Relaxed point defects in FeAsS (P21/c)

Each is one defect in a periodic cell, named by the atoms that it adds and removes. Nearby atoms may have rearranged, and its site needn't be the most stable one. Unless it was free, the lattice is the bulk crystal's, which may come from another functional.

Fe in place of one S atom (As24Fe25S23, charge -4), loosely relaxed in r2SCAN:
72
Lattice="1.472 0 10.6169 7.81 -5.6431 -5.3118 7.81 5.6431 -5.3118" pbc="T T T"
S 14.395 -0.729 -9.702
As 12.904 0.742 -8.582
Fe 12.631 -0.085 -6.445
As 11.799 2.055 -6
Fe 15.717 0.387 -5.647
As 9.565 3.564 -4.658
As 9.556 -2.081 -4.637
S 6.576 -0.729 -4.377
S 12.282 -0.71 -4.392
Fe 8.605 0.058 -4.237
Fe 14.25 0.065 -4.062
Fe 5.974 -2.768 -3.753
Fe 5.97 2.865 -3.753
Fe 11.663 2.873 -3.752
Fe 11.662 -2.774 -3.743
S 8.011 -3.56 -3.585
S 8 2.078 -3.622
As 10.723 0.725 -3.356
As 5.025 0.739 -3.341
As 8.45 4.872 -2.069
As 8.502 -0.754 -1.98
As 14.183 -0.74 -1.929
S 5.544 -2.097 -1.712
S 11.215 -2.072 -1.729
S 5.507 3.578 -1.725
S 11.194 3.562 -1.725
Fe 7.558 -2.811 -1.599
Fe 7.53 2.739 -1.609
Fe 4.911 -0.051 -1.086
Fe 16.31 -0.05 -1.102
Fe 10.618 -0.04 -1.099
S 6.936 0.734 -0.947
S 12.645 0.746 -0.914
As 3.96 2.087 -0.687
As 9.649 2.083 -0.7
As 9.514 -3.633 -0.63
As 7.471 3.648 0.618
As 7.437 -2.092 0.674
As 13.14 -2.064 0.68
S 4.452 -0.735 0.938
S 10.167 -0.718 0.938
Fe 0.809 0.049 1.031
Fe 6.476 0.058 1.08
Fe 12.184 0.065 1.096
Fe 9.559 2.879 1.549
Fe 9.572 -2.739 1.586
S 5.875 -3.562 1.734
S 11.589 -3.542 1.708
S 5.874 2.098 1.712
S 11.589 2.09 1.714
As 8.622 -4.852 1.947
As 2.882 0.745 1.975
As 8.598 0.758 1.956
As 6.366 -0.728 3.334
As 12.073 -0.74 3.341
S 9.096 -2.072 3.595
S 9.095 3.561 3.574
Fe 11.125 -2.859 3.734
Fe 5.422 2.778 3.744
Fe 11.125 2.774 3.733
Fe 5.418 -2.853 3.751
Fe 2.811 -0.066 4.207
Fe 8.484 -0.036 4.202
S 4.809 0.738 4.364
S 10.517 0.74 4.358
As 7.543 -3.56 4.626
As 7.532 2.086 4.616
As 5.336 -2.074 5.991
S 2.351 -0.718 6.246
Fe 4.405 0.062 6.399
As 4.27 -0.735 8.633
S 2.727 0.74 9.658

Fe in place of one S atom (As24Fe25S23, charge +1, atomic moments summing to 5.2 μB), loosely relaxed in r2SCAN:
72
Lattice="1.472 0 10.6169 7.81 -5.6431 -5.3118 7.81 5.6431 -5.3118" pbc="T T T"
S 14.39 -0.745 -9.711
As 12.878 0.732 -8.616
Fe 12.696 -0.055 -6.427
Fe 14.905 0.695 -6.162
As 11.784 2.072 -5.989
As 9.569 -2.074 -4.65
As 9.562 3.552 -4.642
S 6.565 -0.721 -4.378
S 12.292 -0.721 -4.362
Fe 8.597 0.046 -4.24
Fe 14.346 0.02 -4.027
S 8.005 -3.552 -3.652
Fe 5.986 -2.768 -3.732
Fe 11.668 -2.777 -3.739
Fe 5.975 2.876 -3.746
Fe 11.683 2.871 -3.744
S 8.002 2.084 -3.61
As 10.731 0.733 -3.354
As 5.015 0.749 -3.339
As 8.526 -0.679 -1.962
As 8.523 4.875 -2.024
As 14.12 -0.807 -1.843
Fe 7.513 -2.785 -1.672
S 5.475 -2.053 -1.731
S 11.192 -2.088 -1.73
S 5.504 3.568 -1.722
S 11.214 3.556 -1.719
Fe 7.537 2.761 -1.579
Fe 16.248 -0.059 -1.15
Fe 4.906 -0.034 -1.089
Fe 10.618 -0.045 -1.085
S 6.935 0.743 -0.941
S 12.628 0.749 -0.919
As 9.595 -3.574 -0.714
As 3.947 2.091 -0.688
As 9.662 2.086 -0.689
As 7.425 -2.08 0.664
As 13.126 -2.086 0.7
As 7.443 3.553 0.699
S 4.452 -0.737 0.935
S 10.163 -0.722 0.94
Fe 0.792 0.044 1.043
Fe 6.473 0.054 1.073
Fe 12.183 0.052 1.097
Fe 9.555 -2.756 1.547
Fe 9.561 2.867 1.564
S 5.895 -3.556 1.733
S 11.578 -3.558 1.695
S 5.877 2.079 1.723
S 11.592 2.082 1.716
As 8.658 -4.87 1.854
As 2.9 0.736 1.962
As 8.599 0.737 1.964
As 6.379 -0.739 3.328
As 12.057 -0.747 3.338
S 9.091 -2.085 3.583
S 9.089 3.538 3.581
Fe 5.425 -2.866 3.743
Fe 11.105 -2.878 3.715
Fe 11.12 2.772 3.733
Fe 5.396 2.75 3.755
Fe 2.807 -0.063 4.219
Fe 8.492 -0.049 4.221
S 4.827 0.716 4.367
S 10.523 0.738 4.357
As 7.533 -3.55 4.612
As 7.537 2.07 4.623
As 5.332 -2.083 5.996
S 2.373 -0.757 6.242
Fe 4.374 0.047 6.387
As 4.261 -0.737 8.639
S 2.696 0.725 9.636

Fe in place of one S atom (As24Fe25S23, charge -1, atomic moments summing to 3.1 μB), relaxed in r2SCAN:
72
Lattice="1.472 0 10.6169 7.81 -5.6431 -5.3118 7.81 5.6431 -5.3118" pbc="T T T"
S 14.391 -0.74 -9.695
As 12.879 0.74 -8.61
Fe 12.642 -0.074 -6.437
Fe 14.833 0.681 -6.313
As 11.781 2.073 -5.994
As 9.559 -2.077 -4.637
As 9.563 3.557 -4.639
S 6.569 -0.726 -4.371
S 12.272 -0.722 -4.376
Fe 8.596 0.059 -4.243
Fe 14.308 0.045 -4.132
Fe 5.976 -2.764 -3.743
Fe 11.662 -2.78 -3.738
Fe 5.971 2.872 -3.744
Fe 11.679 2.872 -3.746
S 8.001 -3.55 -3.599
S 8.001 2.085 -3.608
As 5.019 0.743 -3.34
As 10.724 0.731 -3.349
As 8.511 -0.707 -1.987
As 8.538 4.868 -2.003
As 14.184 -0.753 -1.934
S 5.506 -2.072 -1.719
S 11.197 -2.09 -1.722
S 5.493 3.565 -1.725
S 11.222 3.553 -1.716
Fe 7.542 -2.802 -1.609
Fe 7.534 2.757 -1.577
Fe 16.312 -0.053 -1.091
Fe 4.91 -0.044 -1.086
Fe 10.617 -0.044 -1.091
S 6.939 0.739 -0.943
S 12.644 0.737 -0.932
As 9.589 -3.586 -0.679
As 3.948 2.084 -0.684
As 9.659 2.08 -0.689
As 7.433 -2.094 0.675
As 13.135 -2.077 0.679
As 7.436 3.586 0.676
S 4.457 -0.737 0.94
S 10.156 -0.732 0.934
Fe 0.798 0.047 1.063
Fe 6.477 0.054 1.078
Fe 12.179 0.052 1.087
Fe 9.554 -2.771 1.568
Fe 9.556 2.874 1.56
S 5.898 -3.563 1.718
S 11.58 -3.556 1.703
S 5.88 2.089 1.714
S 11.589 2.083 1.711
As 8.605 -4.901 1.936
As 2.903 0.739 1.975
As 8.599 0.741 1.963
As 12.037 -0.751 3.323
As 6.379 -0.739 3.331
S 9.089 -2.086 3.591
S 9.098 3.557 3.588
Fe 5.427 -2.87 3.742
Fe 11.109 -2.876 3.727
Fe 5.415 2.767 3.745
Fe 11.123 2.773 3.731
Fe 2.82 -0.064 4.23
Fe 8.489 -0.044 4.218
S 4.832 0.733 4.366
S 10.517 0.74 4.353
As 7.544 -3.563 4.622
As 7.538 2.084 4.62
As 5.333 -2.085 5.991
S 2.36 -0.743 6.251
Fe 4.376 0.048 6.391
As 4.27 -0.739 8.641
S 2.716 0.731 9.662

As in place of one Fe atom (As25Fe23S24, charge +1), loosely relaxed in r2SCAN:
72
Lattice="1.472 0 10.6169 7.81 -5.6431 -5.3118 7.81 5.6431 -5.3118" pbc="T T T"
As 12.846 0.735 -8.673
Fe 12.726 -0.057 -6.425
S 14.729 0.754 -6.261
As 11.786 2.076 -6.027
As 9.63 3.34 -4.658
As 9.564 -2.065 -4.633
S 6.553 -0.718 -4.376
S 12.266 -0.736 -4.39
Fe 14.258 0.056 -4.265
Fe 8.59 0.056 -4.232
Fe 5.969 -2.754 -3.751
Fe 5.981 2.889 -3.762
Fe 11.691 -2.766 -3.74
Fe 11.684 2.852 -3.735
S 7.998 -3.401 -3.563
S 7.991 2.071 -3.59
As 10.722 0.716 -3.341
As 5.014 0.754 -3.336
As 8.475 -0.715 -1.966
As 14.125 -0.742 -2.014
S 5.497 -2.067 -1.719
S 11.203 -2.075 -1.716
S 11.218 3.541 -1.701
S 5.503 3.552 -1.733
As 8.507 4.866 -1.719
Fe 7.527 -2.847 -1.559
Fe 7.539 2.774 -1.555
Fe 16.178 -0.048 -1.275
Fe 4.9 -0.044 -1.076
Fe 10.594 -0.047 -1.087
S 12.618 0.734 -0.964
S 6.931 0.746 -0.943
As 9.66 -3.545 -0.676
As 3.941 2.083 -0.689
As 9.654 2.07 -0.678
As 7.445 -2.071 0.688
As 13.138 -2.072 0.661
As 7.433 3.562 0.701
S 15.798 -0.716 0.796
S 4.489 -0.748 0.946
S 10.154 -0.731 0.94
Fe 6.498 0.055 1.082
Fe 12.177 0.056 1.066
As 1.027 -0.089 1.312
Fe 9.557 -2.762 1.556
Fe 9.563 2.865 1.563
S 5.895 -3.563 1.707
S 11.585 -3.547 1.709
S 5.908 2.09 1.716
S 11.587 2.084 1.693
As 8.579 -4.888 1.908
As 8.613 0.736 1.967
As 3.131 0.771 2.092
As 6.392 -0.745 3.336
As 12.073 -0.746 3.308
S 9.054 3.568 3.544
S 9.089 -2.084 3.587
Fe 5.421 -2.87 3.728
Fe 11.11 -2.874 3.73
Fe 5.413 2.773 3.73
Fe 11.105 2.765 3.72
Fe 8.499 -0.049 4.22
Fe 2.833 -0.053 4.263
S 10.517 0.721 4.342
S 4.865 0.738 4.394
As 7.524 -3.566 4.584
As 7.54 2.091 4.606
As 5.325 -2.079 5.985
S 2.356 -0.738 6.269
Fe 4.373 0.053 6.398
As 4.24 -0.727 8.665
S 2.596 0.716 9.61

As in place of one Fe atom (As25Fe23S24, charge +3, atomic moments summing to 2.1 μB), loosely relaxed in r2SCAN:
72
Lattice="1.472 0 10.6169 7.81 -5.6431 -5.3118 7.81 5.6431 -5.3118" pbc="T T T"
As 12.802 0.756 -8.657
Fe 12.717 -0.046 -6.418
S 14.72 0.76 -6.261
As 11.782 2.086 -6.026
As 9.629 3.35 -4.686
As 9.573 -2.063 -4.638
S 6.551 -0.721 -4.38
S 12.254 -0.725 -4.387
Fe 14.253 0.066 -4.259
Fe 8.59 0.052 -4.241
Fe 5.96 -2.754 -3.753
Fe 11.698 -2.755 -3.739
Fe 5.993 2.873 -3.716
Fe 11.675 2.865 -3.739
S 7.986 -3.405 -3.585
S 8.017 2.062 -3.604
As 4.992 0.721 -3.352
As 10.722 0.722 -3.342
As 8.483 -0.723 -1.979
As 14.118 -0.728 -2.025
S 5.496 -2.069 -1.721
S 11.209 -2.073 -1.716
S 11.209 3.549 -1.708
S 5.478 3.562 -1.699
As 8.484 4.879 -1.722
Fe 7.528 -2.858 -1.577
Fe 7.511 2.785 -1.598
Fe 16.215 -0.04 -1.226
Fe 4.902 -0.034 -1.085
Fe 10.596 -0.047 -1.093
S 12.619 0.745 -0.962
S 6.939 0.733 -0.944
As 9.656 -3.532 -0.685
As 3.937 2.083 -0.685
As 9.651 2.074 -0.695
As 7.437 -2.069 0.679
As 13.106 -2.069 0.67
As 7.418 3.573 0.697
S 15.685 -0.74 0.826
S 4.484 -0.742 0.941
S 10.142 -0.729 0.932
Fe 6.491 0.058 1.069
Fe 12.161 0.066 1.064
As 1.029 -0.066 1.273
Fe 9.549 -2.76 1.557
Fe 9.541 2.871 1.553
S 5.886 -3.549 1.702
S 11.573 -3.547 1.706
S 5.908 2.092 1.713
S 11.568 2.089 1.681
As 8.572 -4.882 1.893
As 8.606 0.732 1.964
As 3.131 0.785 2.08
As 6.386 -0.74 3.328
As 12.066 -0.729 3.306
S 9.09 -2.082 3.584
S 9.058 3.554 3.552
Fe 5.412 -2.864 3.723
Fe 11.116 -2.856 3.723
Fe 5.43 2.776 3.739
Fe 11.098 2.764 3.708
Fe 8.494 -0.054 4.22
Fe 2.804 -0.047 4.247
S 10.514 0.719 4.334
S 4.851 0.741 4.379
As 7.519 -3.54 4.59
As 7.547 2.075 4.607
As 5.314 -2.078 5.977
S 2.346 -0.74 6.267
Fe 4.358 0.057 6.38
As 4.252 -0.743 8.643
S 2.654 0.752 9.562

As in place of one Fe atom (As25Fe23S24, charge -1), loosely relaxed in r2SCAN:
72
Lattice="1.472 0 10.6169 7.81 -5.6431 -5.3118 7.81 5.6431 -5.3118" pbc="T T T"
As 12.839 0.734 -8.669
Fe 12.718 -0.054 -6.424
S 14.734 0.749 -6.25
As 11.783 2.081 -6.03
As 9.634 3.353 -4.663
As 9.567 -2.059 -4.639
S 6.557 -0.725 -4.383
S 12.264 -0.735 -4.389
Fe 14.255 0.056 -4.253
Fe 8.589 0.057 -4.229
Fe 5.975 -2.755 -3.763
Fe 11.681 2.844 -3.758
Fe 5.951 2.86 -3.752
Fe 11.689 -2.766 -3.745
S 7.974 2.07 -3.587
S 8.005 -3.393 -3.542
As 5.008 0.745 -3.341
As 10.721 0.72 -3.344
As 8.472 -0.716 -1.962
As 14.135 -0.738 -2.003
S 5.503 -2.066 -1.722
S 11.207 -2.08 -1.719
S 5.5 3.548 -1.725
S 11.227 3.539 -1.709
As 8.498 4.865 -1.73
Fe 7.526 -2.837 -1.537
Fe 7.535 2.765 -1.548
Fe 16.186 -0.049 -1.273
Fe 4.9 -0.047 -1.094
Fe 10.586 -0.049 -1.098
S 12.623 0.736 -0.955
S 6.929 0.742 -0.935
As 9.662 -3.553 -0.676
As 3.945 2.083 -0.692
As 9.654 2.072 -0.681
As 7.444 -2.075 0.699
As 13.137 -2.073 0.659
As 7.433 3.564 0.699
S 15.735 -0.731 0.846
S 4.485 -0.741 0.942
S 10.156 -0.728 0.934
Fe 6.509 0.053 1.089
Fe 12.172 0.06 1.077
As 0.989 -0.074 1.29
Fe 9.559 -2.76 1.553
Fe 9.557 2.862 1.558
S 5.885 -3.564 1.719
S 11.586 -3.543 1.698
S 5.907 2.089 1.72
S 11.577 2.084 1.696
As 8.584 -4.892 1.919
As 8.612 0.738 1.965
As 3.12 0.768 2.074
As 6.395 -0.75 3.337
As 12.075 -0.738 3.31
S 9.101 -2.083 3.583
S 9.057 3.573 3.556
Fe 5.443 -2.874 3.749
Fe 11.126 -2.854 3.713
Fe 5.421 2.778 3.735
Fe 11.108 2.762 3.72
Fe 8.502 -0.049 4.215
Fe 2.839 -0.052 4.261
S 10.518 0.726 4.347
S 4.861 0.737 4.388
As 7.539 -3.575 4.591
As 7.537 2.086 4.61
As 5.324 -2.078 5.986
S 2.354 -0.739 6.26
Fe 4.379 0.049 6.388
As 4.244 -0.723 8.65
S 2.668 0.734 9.578

As in place of one Fe atom (As25Fe23S24, charge +2, atomic moments summing to 1 μB), loosely relaxed in r2SCAN:
72
Lattice="1.472 0 10.6169 7.81 -5.6431 -5.3118 7.81 5.6431 -5.3118" pbc="T T T"
As 12.817 0.747 -8.665
Fe 12.724 -0.052 -6.423
S 14.725 0.758 -6.264
As 11.782 2.081 -6.027
As 9.618 3.342 -4.672
As 9.57 -2.06 -4.644
S 6.545 -0.717 -4.378
S 12.258 -0.726 -4.393
Fe 14.259 0.063 -4.261
Fe 8.584 0.057 -4.236
Fe 5.963 -2.755 -3.753
Fe 5.963 2.873 -3.756
Fe 11.693 -2.756 -3.747
Fe 11.674 2.863 -3.738
S 7.988 -3.402 -3.58
S 7.98 2.072 -3.595
As 5.001 0.746 -3.34
As 10.716 0.723 -3.344
As 8.476 -0.712 -1.973
As 14.114 -0.733 -2.026
S 5.494 -2.068 -1.722
S 11.201 -2.072 -1.723
S 11.21 3.547 -1.705
S 5.497 3.552 -1.729
As 8.483 4.869 -1.731
Fe 7.529 -2.852 -1.573
Fe 7.534 2.776 -1.562
Fe 16.198 -0.046 -1.219
Fe 4.897 -0.045 -1.082
Fe 10.598 -0.047 -1.095
S 6.928 0.745 -0.951
S 12.62 0.746 -0.962
As 9.655 -3.535 -0.683
As 3.944 2.087 -0.696
As 9.651 2.072 -0.684
As 7.438 -2.065 0.681
As 13.122 -2.072 0.659
As 7.426 3.561 0.696
S 15.725 -0.743 0.836
S 4.482 -0.741 0.941
S 10.144 -0.728 0.931
Fe 6.492 0.057 1.072
Fe 12.164 0.061 1.061
As 1.017 -0.071 1.291
Fe 9.548 -2.758 1.558
Fe 9.554 2.872 1.562
S 5.886 -3.553 1.7
S 11.578 -3.54 1.698
S 5.906 2.091 1.709
S 11.577 2.088 1.686
As 8.575 -4.886 1.9
As 8.606 0.736 1.962
As 3.126 0.783 2.076
As 6.385 -0.737 3.327
As 12.071 -0.734 3.303
S 9.089 -2.076 3.586
S 9.055 3.553 3.555
Fe 5.414 -2.864 3.722
Fe 11.114 -2.857 3.716
Fe 5.413 2.776 3.725
Fe 11.099 2.767 3.714
Fe 2.807 -0.046 4.246
Fe 8.49 -0.046 4.218
S 10.511 0.722 4.338
S 4.852 0.743 4.382
As 7.52 -3.542 4.591
As 7.529 2.085 4.611
As 5.318 -2.073 5.978
S 2.349 -0.739 6.265
Fe 4.361 0.059 6.383
As 4.253 -0.736 8.644
S 2.65 0.742 9.565

As in place of one Fe atom (As25Fe23S24, charge +4, atomic moments summing to 1.1 μB), loosely relaxed in r2SCAN:
72
Lattice="1.472 0 10.6169 7.81 -5.6431 -5.3118 7.81 5.6431 -5.3118" pbc="T T T"
As 12.792 0.753 -8.654
Fe 12.719 -0.048 -6.411
S 14.721 0.755 -6.256
As 11.788 2.087 -6.022
As 9.579 -2.056 -4.654
As 9.631 3.342 -4.694
S 6.545 -0.721 -4.381
S 12.256 -0.724 -4.385
Fe 8.587 0.053 -4.24
Fe 14.268 0.062 -4.239
Fe 5.958 -2.758 -3.748
Fe 11.692 -2.754 -3.745
Fe 5.986 2.885 -3.733
Fe 11.676 2.875 -3.734
S 7.98 -3.395 -3.592
S 8.008 2.066 -3.608
As 4.996 0.728 -3.352
As 10.722 0.725 -3.34
As 8.484 -0.72 -1.98
As 14.137 -0.732 -2.026
S 5.501 -2.069 -1.719
S 11.21 -2.07 -1.72
S 11.212 3.549 -1.7
S 5.481 3.562 -1.708
As 8.49 4.875 -1.716
Fe 7.538 -2.87 -1.582
Fe 7.514 2.786 -1.602
Fe 16.238 -0.046 -1.154
Fe 4.904 -0.036 -1.087
Fe 10.6 -0.047 -1.093
S 12.626 0.743 -0.953
S 6.94 0.735 -0.943
As 9.662 -3.534 -0.686
As 3.943 2.083 -0.694
As 9.653 2.076 -0.691
As 7.434 -2.066 0.682
As 13.096 -2.067 0.66
As 7.424 3.567 0.7
S 15.622 -0.757 0.789
S 4.484 -0.736 0.943
S 10.133 -0.723 0.929
Fe 6.49 0.059 1.068
Fe 12.152 0.062 1.068
As 1.023 -0.051 1.278
Fe 9.552 -2.763 1.565
Fe 9.545 2.879 1.562
S 5.884 -3.549 1.704
S 11.577 -3.549 1.69
S 5.906 2.094 1.709
S 11.566 2.088 1.684
As 8.575 -4.879 1.9
As 8.602 0.738 1.966
As 3.13 0.785 2.085
As 6.385 -0.741 3.328
As 12.063 -0.73 3.311
S 9.076 -2.082 3.587
S 9.063 3.559 3.57
Fe 5.414 -2.87 3.727
Fe 11.096 -2.877 3.708
Fe 5.433 2.782 3.733
Fe 11.101 2.767 3.71
Fe 8.494 -0.054 4.221
Fe 2.812 -0.048 4.254
S 10.512 0.721 4.333
S 4.859 0.744 4.378
As 7.523 -3.551 4.598
As 7.548 2.071 4.605
As 5.316 -2.078 5.978
S 2.349 -0.736 6.274
Fe 4.363 0.056 6.376
As 4.262 -0.747 8.633
S 2.635 0.753 9.501

As in place of one Fe atom (As25Fe23S24, charge -2, atomic moments summing to 1 μB), loosely relaxed in r2SCAN:
72
Lattice="1.472 0 10.6169 7.81 -5.6431 -5.3118 7.81 5.6431 -5.3118" pbc="T T T"
As 12.845 0.747 -8.687
Fe 12.723 -0.05 -6.434
S 14.735 0.77 -6.244
As 11.796 2.093 -6.039
As 9.631 3.348 -4.664
As 9.559 -2.081 -4.618
S 6.545 -0.725 -4.391
S 12.268 -0.739 -4.397
Fe 14.255 0.052 -4.26
Fe 8.594 0.046 -4.216
Fe 5.914 -2.756 -3.838
Fe 11.696 -2.769 -3.752
Fe 5.985 2.877 -3.771
Fe 11.679 2.839 -3.749
S 7.993 2.068 -3.582
S 7.977 -3.383 -3.538
As 10.72 0.714 -3.345
As 5.022 0.753 -3.343
As 14.124 -0.744 -2.014
As 8.471 -0.712 -1.939
S 5.507 -2.074 -1.748
S 11.213 -2.081 -1.717
S 11.197 3.547 -1.72
S 5.506 3.556 -1.743
As 8.489 4.87 -1.722
Fe 7.537 2.78 -1.553
Fe 7.57 -2.838 -1.471
Fe 16.172 -0.049 -1.3
Fe 4.871 -0.032 -1.137
Fe 10.596 -0.048 -1.088
S 12.616 0.741 -0.965
S 6.924 0.732 -0.911
As 9.678 -3.555 -0.681
As 3.943 2.075 -0.699
As 9.643 2.067 -0.681
As 7.457 -2.064 0.722
As 13.147 -2.077 0.664
As 7.436 3.557 0.702
S 15.794 -0.715 0.786
S 4.495 -0.741 0.922
S 10.164 -0.737 0.944
Fe 12.186 0.051 1.067
Fe 6.541 0.051 1.163
As 1.001 -0.051 1.306
Fe 9.577 -2.767 1.562
Fe 9.557 2.851 1.557
S 5.895 -3.566 1.716
S 11.6 -3.555 1.726
S 5.919 2.082 1.732
S 11.579 2.083 1.694
As 8.595 -4.898 1.893
As 8.631 0.74 1.977
As 3.147 0.767 2.074
As 12.078 -0.746 3.311
As 6.381 -0.742 3.365
S 9.053 3.567 3.536
S 9.088 -2.086 3.579
Fe 5.401 -2.866 3.728
Fe 11.113 -2.862 3.743
Fe 5.423 2.786 3.737
Fe 11.107 2.758 3.726
Fe 2.79 -0.051 4.194
Fe 8.51 -0.049 4.22
S 4.859 0.727 4.408
S 10.522 0.717 4.352
As 7.511 -3.567 4.563
As 7.539 2.086 4.605
As 5.299 -2.065 5.986
S 2.351 -0.73 6.248
Fe 4.397 0.058 6.459
As 4.236 -0.734 8.674
S 2.595 0.715 9.605

S in place of one Fe atom (As24Fe23S25, charge +2), relaxed in r2SCAN:
72
Lattice="1.472 0 10.6169 7.81 -5.6431 -5.3118 7.81 5.6431 -5.3118" pbc="T T T"
As 12.832 0.746 -8.675
Fe 12.732 -0.056 -6.425
S 14.729 0.765 -6.297
As 11.801 2.079 -6.029
As 9.528 -2.066 -4.631
As 9.665 3.3 -4.627
S 6.552 -0.711 -4.371
S 12.269 -0.743 -4.399
Fe 14.283 0.047 -4.272
Fe 8.585 0.073 -4.233
Fe 11.662 -2.779 -3.753
Fe 5.965 2.897 -3.769
Fe 5.967 -2.738 -3.742
Fe 11.7 2.843 -3.729
S 7.998 -3.416 -3.571
S 7.972 2.074 -3.583
As 10.728 0.706 -3.341
As 5.005 0.753 -3.339
As 8.476 -0.709 -1.966
As 14.144 -0.738 -2.029
S 5.495 -2.053 -1.717
S 11.198 -2.077 -1.723
S 11.234 3.535 -1.687
S 5.494 3.554 -1.734
As 8.536 4.842 -1.735
Fe 7.517 -2.829 -1.566
Fe 7.54 2.781 -1.566
Fe 16.222 -0.042 -1.184
Fe 4.89 -0.033 -1.076
Fe 10.604 -0.046 -1.089
S 12.634 0.74 -0.956
S 6.926 0.749 -0.941
As 9.65 -3.538 -0.683
As 3.925 2.085 -0.701
As 9.658 2.068 -0.671
As 7.442 -2.067 0.685
As 13.113 -2.067 0.653
As 7.434 3.556 0.699
S 15.701 -0.748 0.784
S 4.488 -0.761 0.943
S 10.143 -0.723 0.935
Fe 6.486 0.059 1.081
Fe 12.164 0.065 1.067
S 1.155 -0.253 1.36
Fe 9.55 -2.752 1.554
Fe 9.556 2.873 1.578
S 5.912 -3.564 1.711
S 11.579 -3.538 1.686
S 5.891 2.087 1.707
S 11.58 2.094 1.7
As 8.584 -4.883 1.917
As 8.604 0.74 1.97
As 3.116 0.731 2.114
As 6.395 -0.741 3.335
As 12.073 -0.731 3.308
S 9.085 -2.072 3.585
S 9.067 3.566 3.575
Fe 5.435 -2.874 3.732
Fe 11.098 -2.871 3.703
Fe 5.416 2.777 3.718
Fe 11.109 2.783 3.735
Fe 8.497 -0.04 4.223
Fe 2.83 -0.054 4.27
S 10.519 0.73 4.347
S 4.868 0.744 4.391
As 7.54 -3.546 4.615
As 7.536 2.087 4.606
As 5.325 -2.071 5.99
S 2.358 -0.735 6.284
Fe 4.372 0.059 6.386
As 4.233 -0.711 8.653
S 2.601 0.755 9.505

S in place of one Fe atom (As24Fe23S25, charge +4, atomic moments summing to 2 μB), loosely relaxed in r2SCAN:
72
Lattice="1.472 0 10.6169 7.81 -5.6431 -5.3118 7.81 5.6431 -5.3118" pbc="T T T"
As 12.805 0.753 -8.659
Fe 12.713 -0.054 -6.409
S 14.714 0.736 -6.271
As 11.791 2.082 -6.018
As 9.556 -2.048 -4.639
As 9.662 3.31 -4.631
S 6.541 -0.709 -4.371
S 12.262 -0.74 -4.379
Fe 14.281 0.044 -4.249
Fe 8.581 0.067 -4.228
Fe 11.657 -2.778 -3.746
Fe 5.955 -2.741 -3.747
Fe 5.976 2.89 -3.724
Fe 11.69 2.853 -3.724
S 7.988 -3.361 -3.57
S 8.001 2.067 -3.568
As 4.981 0.725 -3.343
As 10.727 0.71 -3.327
As 8.48 -0.703 -1.957
As 14.126 -0.74 -2.014
S 5.49 -2.066 -1.719
S 11.199 -2.077 -1.714
S 11.231 3.533 -1.68
S 5.48 3.557 -1.693
As 8.538 4.835 -1.717
Fe 7.535 -2.87 -1.563
Fe 7.522 2.78 -1.571
Fe 16.216 -0.039 -1.174
Fe 10.599 -0.05 -1.077
Fe 4.894 -0.036 -1.075
S 6.925 0.742 -0.931
S 12.628 0.743 -0.946
As 9.667 -3.543 -0.678
As 3.923 2.073 -0.694
As 9.657 2.068 -0.665
As 13.091 -2.059 0.666
As 7.433 -2.045 0.705
As 7.423 3.551 0.714
S 15.632 -0.749 0.788
S 4.48 -0.759 0.947
S 10.135 -0.718 0.946
Fe 6.478 0.062 1.081
Fe 12.151 0.073 1.079
S 1.138 -0.215 1.38
Fe 9.539 -2.75 1.558
Fe 9.541 2.874 1.586
S 5.898 -3.562 1.709
S 11.57 -3.543 1.683
S 5.884 2.086 1.719
S 11.566 2.098 1.706
As 8.588 -4.879 1.911
As 8.597 0.742 1.978
As 3.116 0.733 2.121
As 6.386 -0.74 3.34
As 12.061 -0.716 3.32
S 9.07 -2.07 3.586
S 9.059 3.566 3.584
Fe 5.432 -2.874 3.729
Fe 11.085 -2.872 3.702
Fe 5.417 2.772 3.738
Fe 11.1 2.787 3.74
Fe 8.491 -0.044 4.232
Fe 2.827 -0.061 4.277
S 4.864 0.739 4.395
S 10.508 0.734 4.351
As 7.529 -3.543 4.608
As 7.542 2.08 4.611
As 5.31 -2.078 5.988
S 2.349 -0.741 6.292
Fe 4.36 0.053 6.385
As 4.233 -0.72 8.654
S 2.608 0.764 9.489
